Relaxed structures: MnB

The amount of C in MnB was varied, by putting it in place of one B atom in cells of 24, 16 and 8 atoms. In each cell the atoms and the lattice relaxed.

MnB (Cmcm), spin-polarized, relaxed in HSEsol (doubtful):
{"group": "Cmcm", "cell": {"a": 3.037, "b": 7.772, "c": 2.927}, "sites": [["B", "4c", 0, 0.4338, 0.25], ["Mn", "4c", 0, 0.1462, 0.25]]}

C substituting for B in MnB (Cmcm), 8.33% C, spin-polarized, relaxed in PBEsol:
{"group": "Imm2", "cell": {"a": 5.844, "b": 8.776, "c": 7.489}, "sites": [["B", "2b", 0, 0.5, 0.8052], ["B", "4c", 0.2474, 0, 0.443], ["B", "4d", 0, 0.1675, 0.805], ["B", "4d", 0, 0.3352, 0.3052], ["B", "8e", 0.2496, 0.1665, 0.9446], ["C", "2a", 0, 0, 0.3093], ["Mn", "2a", 0, 0, 0.021], ["Mn", "2b", 0, 0.5, 0.5172], ["Mn", "4c", 0.2479, 0, 0.7326], ["Mn", "4d", 0, 0.1668, 0.5161], ["Mn", "4d", 0, 0.3342, 0.0164], ["Mn", "8e", 0.2466, 0.1657, 0.2331]]}

C substituting for B in MnB (Cmcm), 8.33% C, spin-polarized, relaxed in HSEsol (doubtful):
{"group": "Imm2", "cell": {"a": 5.806, "b": 9.181, "c": 7.783}, "sites": [["B", "2b", 0, 0.5, 0.8079], ["B", "4c", 0.2419, 0, 0.4347], ["B", "4d", 0, 0.1669, 0.8092], ["B", "4d", 0, 0.3344, 0.3084], ["B", "8e", 0.2496, 0.1663, 0.9413], ["C", "2a", 0, 0, 0.3207], ["Mn", "2a", 0, 0, 0.0241], ["Mn", "2b", 0, 0.5, 0.5212], ["Mn", "4c", 0.2498, 0, 0.7281], ["Mn", "4d", 0, 0.1689, 0.5224], ["Mn", "4d", 0, 0.3331, 0.0198], ["Mn", "8e", 0.2476, 0.1674, 0.229]]}

C substituting for B in MnB (Cmcm), 8.33% C, spin-polarized, relaxed in HSE06 (doubtful):
{"group": "Imm2", "cell": {"a": 5.846, "b": 9.385, "c": 7.895}, "sites": [["B", "2b", 0, 0.5, 0.8109], ["B", "4c", 0.2408, 0, 0.4319], ["B", "4d", 0, 0.1663, 0.8101], ["B", "4d", 0, 0.3344, 0.3096], ["B", "8e", 0.2497, 0.1661, 0.9399], ["C", "2a", 0, 0, 0.3244], ["Mn", "2a", 0, 0, 0.0229], ["Mn", "2b", 0, 0.5, 0.5205], ["Mn", "4c", 0.2491, 0.5, 0.2285], ["Mn", "4d", 0, 0.1695, 0.5226], ["Mn", "4d", 0, 0.3325, 0.0189], ["Mn", "8e", 0.2478, 0.1679, 0.2296]]}

C substituting for B in MnB (Cmcm), 12.5% C, spin-polarized, relaxed in PBEsol:
16
Lattice="-1.4657 -3.7314 -2.9176 -1.4657 3.7314 -2.9176 5.8625 0 0.0001" pbc="T T T"
B -1.467 0.51 -5.093
B 1.466 0.518 -5.108
Mn -0.007 1.052 -3.651
Mn 1.466 -2.678 -3.647
Mn -1.466 -2.645 -3.647
C -1.466 -0.492 -3.647
B 1.466 -0.521 -3.647
Mn 2.938 1.052 -3.643
Mn -0.012 -1.059 -2.2
Mn 2.943 -1.061 -2.203
B 1.465 0.518 -2.186
B 4.398 0.51 -2.2
Mn 1.453 2.671 -2.174
Mn 4.409 2.673 -2.176
B 1.464 -0.524 -0.731
B 4.399 -0.524 -0.728

C substituting for B in MnB (Cmcm), 12.5% C, spin-polarized, relaxed in HSEsol (doubtful):
16
Lattice="-1.5371 -3.8947 -2.895 -1.5371 3.8947 -2.895 6.1428 0 0.0027" pbc="T T T"
B 1.529 0.516 -5.072
B -1.538 0.459 -5.013
Mn 1.534 -2.767 -3.617
Mn -1.537 -2.749 -3.619
B 1.534 -0.528 -3.617
C -1.537 -0.406 -3.619
Mn 0.025 1.151 -3.607
Mn 3.043 1.151 -3.628
Mn 0.008 -1.147 -2.173
Mn 3.064 -1.137 -2.192
B 1.539 0.516 -2.162
B 4.606 0.459 -2.222
Mn 4.597 2.748 -2.166
Mn 1.541 2.758 -2.147
B 1.538 -0.513 -0.717
B 4.604 -0.513 -0.727

C substituting for B in MnB (Cmcm), 12.5% C, spin-polarized, relaxed in HSE06 (doubtful):
16
Lattice="-1.5737 -3.952 -2.9155 -1.5737 3.952 -2.9155 6.2925 0 0.0012" pbc="T T T"
B 1.568 0.514 -5.108
B -1.574 0.451 -5.043
Mn 3.112 1.169 -3.656
Mn -1.574 -2.804 -3.644
Mn 1.572 -2.819 -3.644
B 1.572 -0.529 -3.644
C -1.574 -0.392 -3.644
Mn 0.033 1.169 -3.631
Mn 0.01 -1.156 -2.194
Mn 3.138 -1.146 -2.216
B 1.577 0.514 -2.179
B 4.719 0.451 -2.245
Mn 1.581 2.806 -2.156
Mn 4.709 2.796 -2.178
B 1.575 -0.511 -0.724
B 4.718 -0.511 -0.733

C substituting for B in MnB (Cmcm), 25% C, spin-polarized, relaxed in PBEsol:
8
Lattice="1.4799 -3.698 0 2.9538 -0.0023 2.8951 -2.9538 0.0023 2.8951" pbc="T T T"
Mn 0.003 -1.05 0.73
Mn 1.48 -2.617 2.171
B -1.473 -0.517 2.171
C 1.475 -0.5 2.171
B 0.001 -3.194 3.637
B 2.955 -3.197 3.601
Mn 0.003 -1.05 3.613
Mn 1.473 -2.667 5.066

C substituting for B in MnB (Cmcm), 25% C, spin-polarized, relaxed in HSEsol (doubtful):
8
Lattice="1.5457 -3.8927 0 3.0973 0.0024 2.861 -3.0973 -0.0024 2.861" pbc="T T T"
Mn -0.002 -1.141 0.704
Mn 1.514 -2.728 2.146
B -1.541 -0.524 2.146
C 1.549 -0.435 2.146
B 3.093 -3.428 3.512
B -0.004 -3.431 3.64
Mn -0.002 -1.141 3.587
Mn 1.576 -2.743 5.007

C substituting for B in MnB (Cmcm), 25% C, spin-polarized, relaxed in HSE06 (doubtful):
8
Lattice="1.6315 -3.9848 0 3.2669 0.0017 2.9097 -3.2669 -0.0017 2.9097" pbc="T T T"
Mn 0 -1.173 0.728
Mn 1.59 -2.795 2.182
B -1.637 -0.502 2.182
C 1.638 -0.361 2.182
B 3.266 -3.559 3.576
Mn 0 -1.173 3.637
B -0.001 -3.561 3.699
Mn 1.67 -2.814 5.092
